Relaxed structures from a DFT study of the threading mixed (a+c) dislocation in ZnO (P63mc)

They can include metastable forms and reference structures, such as a clean host or a free molecule. Learned potentials proposed many of the starting structures, and made any amorphous part.

A clean dipole's atoms and cell (168 O and 168 Zn atoms), relaxed in r2SCAN:
336
Lattice="19.1696 -19.5984 1.947 19.1667 19.5984 -3.2655 0 0 5.2113" pbc="T T T"
O 23.466 13.511 -2.185
O 21.819 10.708 -2.122
Zn 26.651 11.596 -2.056
O 15.448 10.732 -1.89
O 18.655 10.722 -1.925
O 20.351 13.543 -1.899
Zn 25.052 8.856 -1.838
O 17.163 13.549 -1.798
O 13.922 13.585 -1.85
O 22.162 16.366 -1.764
Zn 23.473 11.641 -1.626
O 19.01 16.36 -1.623
O 34.226 3.298 -1.471
Zn 23.534 6.08 -1.543
Zn 21.874 8.86 -1.485
Zn 12.199 8.847 -1.386
Zn 20.371 6.064 -1.264
Zn 15.438 8.858 -1.267
Zn 18.675 8.861 -1.294
Zn 13.826 11.684 -1.293
Zn 20.286 11.662 -1.348
Zn 21.984 14.467 -1.312
O 31.128 3.406 -1.154
Zn 13.894 6.029 -1.234
Zn 17.157 6.067 -1.171
Zn 17.066 11.66 -1.243
Zn 22.171 3.275 -1.129
Zn 15.552 14.463 -1.132
Zn 18.787 14.463 -1.141
Zn 35.845 2.265 -1.023
Zn 18.996 3.278 -0.996
Zn 32.692 2.245 -0.856
Zn 17.407 17.255 -0.898
Zn 20.623 17.281 -0.945
Zn 24.212 0.521 -0.829
Zn 21.039 0.487 -0.735
O 29.698 6.161 -0.64
Zn 23.134 -2.289 -0.358
Zn 29.68 2.389 -0.378
O 28 3.434 -0.407
O 28.307 -2.963 -0.26
Zn 31.355 5.163 -0.311
O 28.148 8.904 -0.34
O 29.845 -5.928 -0.113
Zn 26.449 -2.15 -0.138
O 5.695 3.202 -0.097
O 26.551 6.163 -0.062
O 26.559 11.659 -0.091
Zn 24.955 -5.025 0.007
Zn 29.833 7.979 0.052
O 24.964 8.905 0.125
Zn 26.629 -7.82 0.209
O 31.632 -3.135 0.205
O 7.506 5.931 0.229
Zn 12.187 -5.163 0.349
Zn 28.197 -4.883 0.332
O 8.832 -3.433 0.253
O 34.944 -3.23 0.334
Zn 10.512 -2.389 0.281
Zn 3.966 2.289 0.301
Zn 28.242 5.224 0.274
O 23.394 11.707 0.343
O 9.139 2.963 0.399
O 25.165 3.297 0.442
O 23.467 6.088 0.421
O 9.081 8.859 0.383
Zn 29.785 -7.835 0.465
Zn 7.281 2.151 0.522
O 10.677 5.929 0.546
Zn 26.651 8.003 0.549
O 21.819 8.891 0.483
O 7.383 -6.162 0.598
O 37.034 -0.455 0.624
O 33.807 -0.449 0.639
O 12.235 8.861 0.606
O 20.237 11.711 0.625
Zn 10.666 -7.979 0.712
Zn 31.457 -5.063 0.669
O 30.577 -0.319 0.677
Zn 5.786 5.026 0.666
O 20.352 6.056 0.707
O 15.448 8.867 0.716
O 18.655 8.876 0.681
O 13.844 11.714 0.691
O 17.052 11.694 0.735
O 21.905 14.551 0.662
Zn 29.952 -2.224 0.777
O 22.163 3.233 0.842
O 13.923 6.013 0.757
O 17.164 6.05 0.809
Zn 25.052 10.743 0.768
O 15.546 14.515 0.85
O 18.743 14.526 0.835
Zn 9.075 -5.224 0.934
O 27.392 0.502 0.851
Zn 26.813 2.409 0.878
O 12.463 3.135 0.865
Zn 25.139 5.194 0.9
Zn 33.303 -2.342 1.001
O 35.864 2.329 0.958
O 15.775 3.23 0.994
O 19.011 3.239 0.983
Zn 9.029 4.884 0.991
Zn 23.473 7.958 0.98
O 20.553 17.371 1.032
O 5.997 -3.297 1.102
O 32.693 2.346 1.121
Zn 10.616 7.835 1.124
Zn 21.874 10.739 1.12
Zn 23.533 13.519 1.063
O 17.373 17.329 1.086
O 24.279 0.423 1.156
Zn 12.198 10.752 1.219
O 11.409 0.319 1.337
O 14.639 0.449 1.299
O 21.084 0.428 1.251
O 17.865 0.455 1.283
Zn 12.288 5.063 1.329
Zn 21.985 5.132 1.294
Zn 13.826 7.915 1.313
Zn 20.286 7.937 1.258
Zn 15.437 10.741 1.339
Zn 18.675 10.737 1.312
Zn 20.371 13.535 1.341
Zn 32.241 0.446 1.445
Zn 35.432 0.435 1.366
Zn 10.784 2.224 1.437
Zn 17.067 7.939 1.363
Zn 17.156 13.532 1.434
Zn 13.893 13.57 1.371
Zn 7.645 -2.408 1.538
O 8.224 -0.502 1.511
Zn 23.783 2.319 1.47
Zn 15.552 5.136 1.475
Zn 18.788 5.136 1.465
Zn 22.169 16.324 1.477
Zn 5.971 -5.194 1.56
O 19.916 -2.355 1.579
O 23.187 -2.366 1.634
O 16.696 -2.329 1.618
O 29.602 2.538 1.579
Zn 18.995 16.321 1.609
O 18.255 -16.305 1.68
O 21.514 -16.306 1.69
Zn 29.156 0.615 1.678
Zn 14.134 2.342 1.661
Zn 17.408 2.343 1.708
Zn 20.624 2.318 1.661
O 31.309 5.221 1.653
O 18.51 -5.142 1.83
O 21.743 -5.148 1.836
O 13.525 -2.346 1.781
O 5.111 -0.422 1.816
Zn 34.322 3.239 1.768
O 23.385 -13.563 1.947
O 16.879 -13.524 1.946
O 20.107 -13.527 1.872
O 20.214 -7.944 1.945
O 26.538 -2.279 1.867
O 1.916 -0.427 1.911
Zn 25.935 -0.348 1.921
O 18.592 -10.735 1.988
O 21.836 -10.741 1.977
O 16.993 -7.936 2.028
O 23.455 -7.92 2.008
O 15.306 -5.143 1.973
O 24.997 -5.073 1.992
Zn 19.481 -0.46 1.998
Zn 22.704 -0.463 1.979
Zn 16.264 -0.435 2.025
O 29.752 7.962 2.017
O 25.085 -10.747 2.105
Zn 4.615 -2.319 2.13
Zn 13.074 -0.446 2.104
Zn 31.283 3.319 2.092
Zn 19.884 -17.3 2.199
O 13.709 -13.476 2.188
O 15.388 -10.726 2.152
O 26.667 -7.827 2.202
O 10.434 -2.538 2.238
O 28.134 5.197 2.241
O 13.792 -7.962 2.272
O 12.142 -5.221 2.313
O 28.259 -4.888 2.336
Zn 18.311 -3.239 2.308
Zn 21.544 -3.237 2.31
Zn 9.988 -0.615 2.338
O 4.019 2.366 2.293
Zn 15.154 -3.239 2.428
Zn 18.505 -14.507 2.459
Zn 21.719 -14.499 2.461
O 12.183 -10.711 2.475
O 29.826 -7.812 2.458
Zn 20.128 -6.053 2.499
Zn 24.852 -3.143 2.455
O 7.37 2.279 2.526
O 26.559 7.94 2.514
Zn 15.32 -14.519 2.605
Zn 20.212 -11.686 2.573
Zn 23.432 -11.704 2.629
Zn 18.617 -8.873 2.619
Zn 21.83 -8.866 2.6
Zn 16.94 -6.052 2.58
Zn 23.366 -6.019 2.562
Zn 6.767 0.348 2.581
Zn 3.535 0.463 2.638
Zn 29.834 6.106 2.608
Zn 17.016 -11.698 2.661
Zn 25.05 -8.855 2.718
O 10.585 -7.962 2.677
O 31.493 -5.012 2.659
O 5.828 5.073 2.651
O 24.963 10.694 2.731
Zn 26.63 -11.778 2.815
Zn 15.446 -8.877 2.789
Zn 13.811 -6.09 2.829
Zn 26.609 -5.921 2.778
Zn 12.116 -3.319 2.752
O 30.013 -2.125 2.795
O 26.623 2.223 2.845
Zn 28.254 3.362 2.838
Zn 13.842 -11.662 2.911
Zn 28.204 -8.848 2.941
O 8.967 -5.197 2.901
Zn 28.186 -2.972 2.918
O 25.029 5.093 2.87
O 23.395 7.892 2.949
Zn 28.249 8.857 2.908
O 33.309 -2.268 2.994
O 9.091 4.888 2.995
Zn 12.268 -8.867 3.115
Zn 29.787 -5.927 3.098
Zn 5.684 3.143 3.114
O 10.657 7.812 3.117
Zn 26.678 6.117 3.193
O 20.237 7.888 3.231
O 12.234 10.737 3.211
Zn 10.667 -6.106 3.268
O 35.385 0.514 3.348
O 12.325 5.012 3.319
O 21.906 5.048 3.268
O 13.845 7.884 3.298
O 17.052 7.904 3.341
Zn 31.595 -3.193 3.409
O 32.195 0.538 3.426
O 23.666 2.193 3.437
O 18.744 5.073 3.441
Zn 7.441 5.921 3.437
O 5.861 -5.092 3.53
Zn 9.086 -3.361 3.498
O 7.455 -2.222 3.505
O 10.845 2.124 3.454
O 15.547 5.084 3.456
Zn 9.082 -8.856 3.568
Zn 34.926 -3.277 3.556
O 20.554 2.228 3.638
Zn 9.018 2.973 3.578
Zn 9.035 8.848 3.6
O 29.141 0.81 3.656
O 14.14 2.268 3.654
O 17.374 2.269 3.693
Zn 25.273 3.335 3.689
Zn 37.005 -0.509 3.848
Zn 10.618 5.927 3.757
Zn 7.51 -6.117 3.853
O 25.825 -0.528 3.92
Zn 30.564 -0.48 3.888
Zn 33.794 -0.53 3.862
O 22.625 -0.567 3.962
O 16.217 -0.514 4.008
O 19.42 -0.54 3.98
O 4.498 -2.192 4.097
O 13.027 -0.538 4.086
Zn 27.285 0.706 4.074
Zn 12.426 3.192 4.069
O 19.917 -17.243 4.185
Zn 15.757 3.277 4.216
Zn 6.105 -3.334 4.349
O 18.254 -3.294 4.285
O 21.513 -3.292 4.295
O 9.973 -0.81 4.316
O 18.511 -14.456 4.436
O 21.743 -14.45 4.442
O 15.058 -3.299 4.4
O 20.106 -6.072 4.478
O 24.863 -3.201 4.455
Zn 11.396 0.48 4.548
Zn 14.626 0.53 4.522
Zn 17.837 0.509 4.508
Zn 19.482 -19.138 4.604
O 15.307 -14.456 4.579
O 16.993 -11.663 4.634
O 20.214 -11.655 4.551
O 23.455 -11.678 4.614
O 18.592 -8.863 4.593
O 21.836 -8.857 4.582
O 16.878 -6.074 4.552
O 23.384 -6.035 4.553
O 6.657 0.528 4.579
O 3.457 0.568 4.621
O 25.084 -8.852 4.71
O 11.96 -3.406 4.717
Zn 8.117 -0.705 4.734
O 26.667 -11.771 4.808
O 15.388 -8.872 4.757
O 13.708 -6.122 4.794
O 26.674 -5.931 4.781
Zn 16.677 -2.265 4.849
Zn 19.883 -2.297 4.804
Zn 18.313 -16.359 4.913
Zn 21.546 -16.361 4.916
O 13.792 -11.636 4.878
O 28.25 -8.859 4.936
Zn 13.524 -2.245 5.014
Zn 5.044 -0.521 5.042
Zn 20.128 -13.546 5.104
O 12.182 -8.887 5.081
Zn 18.504 -5.091 5.065
Zn 21.719 -5.099 5.067
Zn 1.871 -0.486 5.136
Zn 23.366 -13.579 5.168
Zn 16.94 -13.546 5.186
Zn 18.617 -10.726 5.224
Zn 21.83 -10.733 5.205
Zn 20.212 -7.912 5.179
Zn 23.432 -7.894 5.235
O 10.53 -6.161 5.231
Zn 15.319 -5.08 5.21
Zn 25.05 -10.744 5.323
Zn 17.015 -7.9 5.267
Zn 13.812 -13.508 5.434
Zn 15.446 -10.721 5.395
O 8.981 -8.904 5.531
Zn 13.842 -7.936 5.516
Zn 12.268 -10.731 5.721
O 19.422 -19.058 6.586

A clean dipole's atoms and cell (168 O and 168 Zn atoms), relaxed in r2SCAN:
336
Lattice="19.2047 -19.4881 1.9586 19.5066 19.4881 -2.8007 0 0 5.2113" pbc="T T T"
O 23.805 12.02 -1.767
O 14.044 12.237 -1.665
O 20.597 12.05 -1.571
Zn 27.006 10.125 -1.533
O 17.352 12.122 -1.538
O 22.369 14.804 -1.451
Zn 10.795 10.346 -1.352
O 15.896 14.939 -1.396
O 19.187 14.857 -1.351
Zn 25.441 7.352 -1.325
Zn 25.475 12.915 -1.253
Zn 12.398 7.438 -1.177
Zn 23.816 10.144 -1.19
Zn 22.219 7.398 -1.062
Zn 13.991 10.324 -1.092
O 21.222 17.625 -1.095
Zn 23.933 4.611 -1.045
Zn 15.686 7.499 -0.982
Zn 17.293 10.228 -0.965
Zn 20.569 10.169 -0.996
Zn 22.253 12.909 -0.96
O 18.069 17.614 -1.039
Zn 20.726 4.653 -0.865
Zn 18.968 7.44 -0.947
Zn 15.708 13.014 -0.922
Zn 19.008 12.956 -0.859
Zn 17.485 4.705 -0.816
Zn 22.587 1.851 -0.709
Zn 20.822 15.734 -0.668
Zn 36.071 0.853 -0.61
Zn 16.24 1.942 -0.581
Zn 19.413 1.9 -0.617
Zn 17.565 15.723 -0.643
O 31.232 1.835 -0.478
O 33.131 4.635 -0.491
Zn 32.923 0.865 -0.367
Zn 19.673 18.536 -0.309
O 29.72 -1.36 -0.197
Zn 6.665 0.816 -0.161
Zn 34.806 3.682 -0.142
Zn 26.614 -3.627 0.043
O 30.048 4.686 0.015
Zn 3.66 0.886 0.055
O 8.492 1.753 0.155
O 7.574 4.534 0.222
O 28.516 7.431 0.246
O 31.719 -4.265 0.284
Zn 31.647 3.594 0.301
Zn 28.412 -6.218 0.413
O 26.923 10.185 0.433
Zn 12.238 -6.493 0.533
Zn 10.588 -3.666 0.505
O 28.631 1.8 0.495
Zn 5.805 3.675 0.507
O 9.267 7.386 0.505
Zn 29.947 -3.185 0.589
Zn 30.007 0.416 0.621
O 27.016 4.619 0.564
O 25.366 7.399 0.643
O 10.851 10.354 0.648
Zn 30.193 6.506 0.663
O 25.378 13.01 0.719
Zn 31.601 -6.218 0.787
O 10.854 4.428 0.772
O 12.434 7.424 0.824
O 23.752 10.203 0.781
O 23.877 4.622 0.922
Zn 7.59 6.394 0.929
O 22.178 7.421 0.909
Zn 28.607 9.272 0.867
O 14.03 10.34 0.903
Zn 9.107 -6.576 1.032
O 34.088 -1.8 0.97
O 25.643 1.833 1.041
Zn 28.668 3.654 0.98
O 18.959 7.444 1.03
O 15.697 7.484 1.006
O 17.298 10.248 1.015
O 20.539 10.213 0.977
O 22.201 12.998 1.013
O 6.032 -4.673 1.071
Zn 9.072 3.481 1.082
O 14.193 4.63 1.098
O 20.709 4.64 1.11
Zn 27.034 6.479 1.119
O 18.989 13.017 1.119
O 15.739 13.057 1.063
Zn 33.417 -3.703 1.2
O 17.48 4.677 1.168
O 22.566 1.82 1.263
Zn 10.799 6.376 1.296
Zn 25.407 9.249 1.257
O 17.565 15.82 1.344
O 20.785 15.825 1.313
O 27.605 -0.95 1.387
O 36.123 0.939 1.369
O 16.238 1.894 1.401
O 19.417 1.867 1.36
Zn 12.386 9.334 1.4
O 8.152 -1.812 1.475
O 24.534 -1.014 1.529
Zn 8.459 0.316 1.463
O 13.019 1.799 1.474
Zn 25.521 3.716 1.484
Zn 23.823 6.495 1.461
Zn 22.185 9.277 1.524
Zn 23.857 12.028 1.475
Zn 13.999 12.224 1.547
Zn 7.697 -3.778 1.568
O 4.807 -1.956 1.584
O 21.374 -0.982 1.59
O 18.195 -0.938 1.64
Zn 27.246 0.9 1.636
O 33.017 1.086 1.599
Zn 14.054 6.547 1.586
Zn 20.591 6.521 1.647
Zn 18.92 9.309 1.636
Zn 15.622 9.374 1.593
Zn 35.774 -0.965 1.736
O 15.019 -0.938 1.719
Zn 12.528 3.711 1.71
Zn 22.332 3.708 1.733
Zn 17.321 6.569 1.69
Zn 20.617 12.043 1.668
Zn 17.345 12.091 1.692
O 19.595 18.62 1.669
O 11.897 -1.227 1.763
O 6.575 0.635 1.839
Zn 15.847 3.785 1.841
Zn 19.104 3.754 1.838
O 34.823 3.791 1.834
Zn 22.403 14.787 1.791
Zn 15.897 14.855 1.821
O 20.096 -14.819 1.871
O 23.397 -14.823 1.899
O 20.113 -3.778 1.857
O 23.373 -3.809 1.877
O 16.89 -3.747 1.926
Zn 24.167 0.881 1.923
Zn 19.193 14.816 1.881
O 16.855 -14.82 2
O 21.913 -12.082 2.047
O 21.902 -6.575 2.032
Zn 4.501 -3.845 1.992
O 26.698 -3.778 2.017
Zn 21.009 0.91 2.04
O 3.683 0.951 2.025
Zn 19.724 -18.606 2.079
O 18.631 -12.076 2.086
O 20.316 -9.328 2.096
O 23.609 -9.331 2.136
O 18.636 -6.555 2.054
O 25.183 -6.533 2.14
O 13.705 -3.835 2.079
Zn 32.982 -0.749 2.056
Zn 17.84 0.953 2.096
Zn 21.216 17.577 2.139
O 25.237 -12.095 2.174
O 17.049 -9.328 2.195
O 15.41 -6.563 2.199
Zn 14.693 0.957 2.161
Zn 18.025 17.557 2.195
O 15.374 -12.08 2.278
O 26.882 -9.212 2.321
Zn 19.792 -1.881 2.33
Zn 22.978 -1.906 2.302
Zn 26.202 -1.835 2.283
Zn 11.73 0.643 2.32
Zn 34.663 1.91 2.259
O 31.628 3.679 2.282
Zn 18.499 -15.802 2.45
Zn 21.739 -15.785 2.384
O 13.82 -9.299 2.434
O 28.483 -6.241 2.414
Zn 16.627 -1.851 2.401
Zn 6.429 -1.253 2.355
Zn 3.323 -0.951 2.405
O 12.181 -6.537 2.501
O 10.476 -3.77 2.467
Zn 13.52 -1.94 2.517
O 5.9 3.716 2.505
Zn 20.276 -13.002 2.63
O 12.19 -12.053 2.614
Zn 18.51 -4.66 2.581
Zn 21.739 -4.673 2.552
Zn 25.028 -4.616 2.645
O 30.175 -3.225 2.597
Zn 10.169 -1.802 2.641
O 9.824 0.222 2.641
O 30.151 0.454 2.553
O 30.123 6.474 2.631
Zn 23.544 -12.998 2.664
Zn 21.954 -10.222 2.72
Zn 20.271 -7.447 2.692
Zn 23.54 -7.439 2.726
Zn 15.346 -4.674 2.714
Zn 5.336 1.824 2.716
Zn 31.524 1.813 2.741
Zn 33.277 4.623 2.749
Zn 17.038 -13.004 2.752
Zn 18.701 -10.226 2.76
Zn 25.241 -10.208 2.824
O 10.611 -9.307 2.804
Zn 17.052 -7.455 2.788
O 31.679 -6.195 2.792
Zn 2.152 1.878 2.815
O 28.525 9.221 2.833
Zn 15.471 -10.23 2.937
Zn 26.848 -7.291 2.893
Zn 28.403 -4.283 2.93
O 7.66 6.367 2.926
Zn 13.833 -13.036 3.034
Zn 13.849 -7.427 3.016
O 9.007 -6.541 3.001
Zn 12.151 -4.628 2.978
O 28.597 3.546 2.963
Zn 28.434 -10.198 3.07
O 9.332 3.469 3.079
O 26.963 6.395 3.093
O 9.281 9.276 3.11
Zn 30.013 -7.229 3.208
O 33.512 -3.593 3.191
Zn 30.457 -1.354 3.249
O 25.337 9.197 3.225
Zn 12.293 -10.213 3.256
Zn 30.193 4.642 3.267
O 10.873 6.381 3.297
Zn 10.703 -7.455 3.406
Zn 7.584 4.421 3.435
O 23.764 6.431 3.433
O 12.438 9.323 3.395
Zn 31.654 -4.315 3.485
O 7.512 -3.602 3.529
O 25.453 3.608 3.458
Zn 28.609 7.386 3.495
O 22.145 9.252 3.496
Zn 9.164 -4.71 3.624
O 27.215 0.752 3.611
O 14.097 6.528 3.573
O 20.557 6.482 3.624
O 18.908 9.301 3.613
O 15.646 9.37 3.58
O 35.599 -0.884 3.703
Zn 28.894 1.76 3.725
O 22.278 3.64 3.71
O 12.629 3.675 3.706
O 17.319 6.537 3.673
Zn 9.199 7.378 3.713
O 15.862 3.728 3.829
O 19.078 3.699 3.821
Zn 27.128 4.569 3.809
Zn 7.528 -7.475 3.896
O 32.448 -0.827 3.857
O 24.114 0.794 3.895
Zn 9.752 1.657 3.942
O 4.442 -3.684 3.961
O 20.959 0.842 4.015
Zn 10.845 4.511 3.972
O 19.762 -18.543 4.056
O 14.644 0.907 4.136
O 17.799 0.89 4.073
O 26.154 -1.979 4.244
Zn 34.009 -1.968 4.224
O 34.459 1.914 4.219
Zn 6.107 -4.704 4.315
O 22.936 -1.972 4.277
O 19.734 -1.935 4.305
O 6.534 -0.989 4.308
O 11.563 0.863 4.336
Zn 25.749 1.836 4.29
Zn 14.206 4.702 4.311
O 18.525 -15.732 4.433
O 21.786 -15.716 4.375
O 16.543 -1.902 4.374
O 3.293 -0.864 4.39
O 21.706 -4.706 4.531
O 13.368 -1.938 4.475
O 20.287 -12.952 4.609
O 23.583 -12.969 4.649
O 18.453 -4.69 4.554
O 25.023 -4.66 4.631
O 10.111 -2.042 4.646
O 17.03 -12.946 4.726
O 18.683 -10.197 4.733
O 21.964 -10.204 4.701
O 20.251 -7.45 4.668
O 23.551 -7.448 4.712
O 15.251 -4.693 4.681
Zn 8.155 -2.047 4.685
Zn 27.708 -0.867 4.691
O 5.211 1.989 4.704
Zn 13.077 1.968 4.68
O 25.278 -10.213 4.818
O 16.998 -7.454 4.758
Zn 4.872 -1.968 4.836
Zn 21.36 -0.931 4.821
Zn 24.557 -0.942 4.767
O 2.076 1.945 4.788
Zn 18.224 -17.628 4.859
O 15.427 -10.212 4.909
O 26.895 -7.313 4.897
O 28.487 -4.333 4.936
Zn 18.166 -0.893 4.871
O 13.798 -12.994 5.006
O 13.77 -7.452 4.985
O 12.046 -4.709 4.95
Zn 11.723 -0.954 5.038
Zn 14.957 -0.877 4.951
Zn 23.445 -14.884 5.121
Zn 20.165 -14.848 5.105
Zn 20.092 -3.722 5.085
Zn 23.337 -3.73 5.102
Zn 16.966 -14.828 5.241
O 12.22 -10.232 5.222
O 30.083 -7.242 5.21
Zn 16.876 -3.686 5.159
Zn 18.681 -12.064 5.325
Zn 21.933 -12.086 5.278
Zn 20.329 -9.298 5.331
Zn 18.641 -6.506 5.289
Zn 21.891 -6.525 5.264
Zn 13.694 -3.69 5.321
Zn 25.221 -12.118 5.39
Zn 17.084 -9.292 5.434
Zn 23.596 -9.31 5.364
O 10.591 -7.5 5.369
Zn 15.427 -6.495 5.439
Zn 25.147 -6.478 5.371
Zn 15.453 -12.071 5.518
Zn 26.837 -9.199 5.537
O 8.938 -4.764 5.583
Zn 13.877 -9.279 5.677
Zn 12.283 -12.073 5.862
O 7.426 -7.519 5.856
Zn 10.691 -9.326 6.05
O 18.109 -17.574 6.83
